Relaxed structures: YGaO3

In YGaO3, one Y atom in 8 was replaced by Sc or Cd. All runs used one cell of 40 atoms, in which the atoms and the lattice relaxed.

Sc substituting for Y in YGaO3 (Pnma), 1 in 8, relaxed in r2SCAN (VASP):
40
Lattice="-5.5242 0 -5.2332 5.5292 0 -5.2385 0.0025 -7.546 -5.2359" pbc="T T T"
Ga 0.014 -7.528 -15.686
O -1.018 -7.075 -14.046
Sc 0.385 -5.66 -13.215
Ga -2.732 -7.533 -13.08
Ga 2.741 -7.536 -13.088
O -0.185 -5.66 -11.178
Ga 0.007 -7.535 -10.505
Ga 0.007 -3.784 -10.505
Y -2.382 -5.66 -10.375
Y 3.141 -5.66 -10.389
O 0.193 -1.88 -9.911
O 1.686 -7.13 -9.461
O 1.686 -4.189 -9.461
O -3.87 -7.099 -9.429
O -3.87 -4.22 -9.429
O -1.088 -7.107 -8.892
O -1.088 -4.212 -8.892
O 4.507 -4.244 -8.813
O -2.551 -1.881 -8.413
O 2.975 -1.892 -8.416
Y 0.39 -5.66 -7.943
Ga -2.788 -3.783 -7.85
Ga 2.792 -3.786 -7.847
Y -0.361 -1.91 -7.755
O -3.072 -5.66 -7.294
O 2.563 -5.66 -7.29
O 1.095 -3.381 -6.832
O -4.424 -3.313 -6.826
O 1.103 -0.46 -6.828
O -1.681 -3.392 -6.24
O 3.849 -3.346 -6.244
O -1.678 -0.427 -6.241
O 3.845 -0.381 -6.243
O -0.209 -5.66 -5.809
Y -3.139 -1.894 -5.333
Y 2.388 -1.879 -5.336
Ga 0.009 -3.791 -5.214
O 0.19 -1.893 -4.675
Y -0.363 -1.863 -2.519
O 1.092 -0.392 -1.596

Sc substituting for Y in YGaO3 (Pnma), 1 in 8, relaxed in PBEsol (VASP):
40
Lattice="-5.5191 0 -5.2119 5.5236 0 -5.2166 0.0022 -7.5269 -5.2142" pbc="T T T"
Ga 0.015 -7.51 -15.62
O -1.011 -7.048 -13.983
Sc 0.388 -5.645 -13.168
Ga -2.73 -7.514 -13.027
Ga 2.736 -7.516 -13.034
O -0.195 -5.645 -11.15
Ga 0.008 -7.514 -10.462
Ga 0.008 -3.776 -10.462
Y -2.369 -5.645 -10.324
Y 3.149 -5.645 -10.34
O 0.2 -1.876 -9.854
O -3.862 -7.069 -9.394
O 1.69 -7.102 -9.427
O -3.862 -4.221 -9.394
O 1.69 -4.188 -9.427
O -1.081 -7.08 -8.851
O -1.081 -4.21 -8.851
O 4.508 -4.243 -8.771
O -2.543 -1.876 -8.393
O 2.979 -1.887 -8.396
Y 0.4 -5.645 -7.917
Ga -2.788 -3.774 -7.817
Ga 2.79 -3.776 -7.815
Y -0.372 -1.908 -7.715
O -3.082 -5.645 -7.248
O 2.555 -5.645 -7.245
O 1.088 -3.365 -6.809
O -4.424 -3.29 -6.8
O 1.098 -0.474 -6.803
O -1.686 -3.375 -6.21
O 3.841 -3.328 -6.213
O -1.681 -0.435 -6.211
O 3.836 -0.388 -6.212
O -0.218 -5.645 -5.801
Y -3.147 -1.889 -5.318
Y 2.375 -1.874 -5.32
Ga 0.01 -3.78 -5.192
O 0.198 -1.887 -4.64
Y -0.374 -1.856 -2.501
O 1.086 -0.398 -1.595

Cd substituting for Y in YGaO3 (Pnma), 1 in 8, spin-polarized, relaxed in r2SCAN (VASP):
40
Lattice="-5.5307 0 -5.2704 5.5539 0 -5.295 0.0116 -7.5404 -5.2827" pbc="T T T"
O -1.081 -7.094 -14.27
Ga 2.747 -7.532 -13.218
Cd 0.303 -5.655 -13.212
O -0.168 -5.655 -11.039
Ga -5.476 -7.503 -10.558
Ga 0.029 -3.759 -10.571
Y 3.137 -5.655 -10.544
Y -2.368 -5.655 -10.433
O 0.207 -1.867 -9.991
O -3.775 -7.219 -9.603
O -3.775 -4.091 -9.603
O 1.711 -7.131 -9.535
O 1.711 -4.179 -9.535
O 4.45 -4.217 -9
O -1.074 -7.156 -8.932
O -1.074 -4.155 -8.932
O 3.005 -1.921 -8.486
O -2.537 -1.85 -8.474
Y 0.386 -5.655 -8.052
Ga 2.773 -7.523 -7.903
Ga -2.807 -3.779 -7.923
Ga 2.773 -3.787 -7.903
Y -0.356 -1.922 -7.817
O -3.009 -5.655 -7.404
O 2.582 -5.655 -7.34
O 1.104 -3.377 -6.91
O -4.404 -3.278 -6.855
O 1.138 -0.492 -6.868
O -1.673 -3.384 -6.295
O 3.905 -3.348 -6.342
O -1.637 -0.422 -6.33
O 3.869 -0.386 -6.308
O -0.194 -5.655 -5.881
Y -3.123 -1.872 -5.36
Y 2.419 -1.898 -5.373
Ga 0.054 -3.807 -5.288
Ga 0.017 -0.012 -5.289
O 0.196 -1.904 -4.708
Y -0.368 -1.848 -2.535
O 1.092 -0.393 -1.627

Cd substituting for Y in YGaO3 (Pnma), 1 in 8, spin-polarized, relaxed in PBEsol (VASP):
40
Lattice="-5.5248 0 -5.2403 5.5481 0 -5.2649 0.0116 -7.5356 -5.2526" pbc="T T T"
O -1.068 -7.107 -14.178
Cd 0.295 -5.652 -13.151
Ga -2.734 -7.52 -13.113
Ga 2.732 -7.526 -13.139
O -0.178 -5.652 -10.988
Ga -5.483 -7.503 -10.482
Y 3.161 -5.652 -10.455
Ga 0.033 -3.75 -10.512
Y -2.36 -5.652 -10.368
O 0.22 -1.873 -9.92
O -3.761 -7.21 -9.562
O -3.761 -4.094 -9.562
O 1.713 -7.111 -9.488
O 1.713 -4.192 -9.488
O -1.068 -7.132 -8.88
O -1.068 -4.172 -8.88
O 4.457 -4.196 -8.938
O -2.538 -1.862 -8.437
O 2.998 -1.906 -8.45
Y 0.406 -5.652 -8.004
Ga -2.816 -3.778 -7.875
Ga 2.791 -3.784 -7.872
Y -0.371 -1.923 -7.77
O -3.032 -5.652 -7.338
O 2.583 -5.652 -7.288
O 1.1 -3.374 -6.874
O -4.404 -3.253 -6.815
O 1.132 -0.515 -6.827
O -1.676 -3.373 -6.264
O 3.899 -3.334 -6.299
O -1.638 -0.434 -6.287
O 3.861 -0.395 -6.277
O -0.202 -5.652 -5.86
Y 2.405 -1.903 -5.354
Y -3.131 -1.864 -5.342
Ga 0.021 -0.017 -5.259
Ga 0.042 -3.8 -5.242
O 0.208 -1.895 -4.668
Y -0.382 -1.844 -2.517
O 1.088 -0.394 -1.622
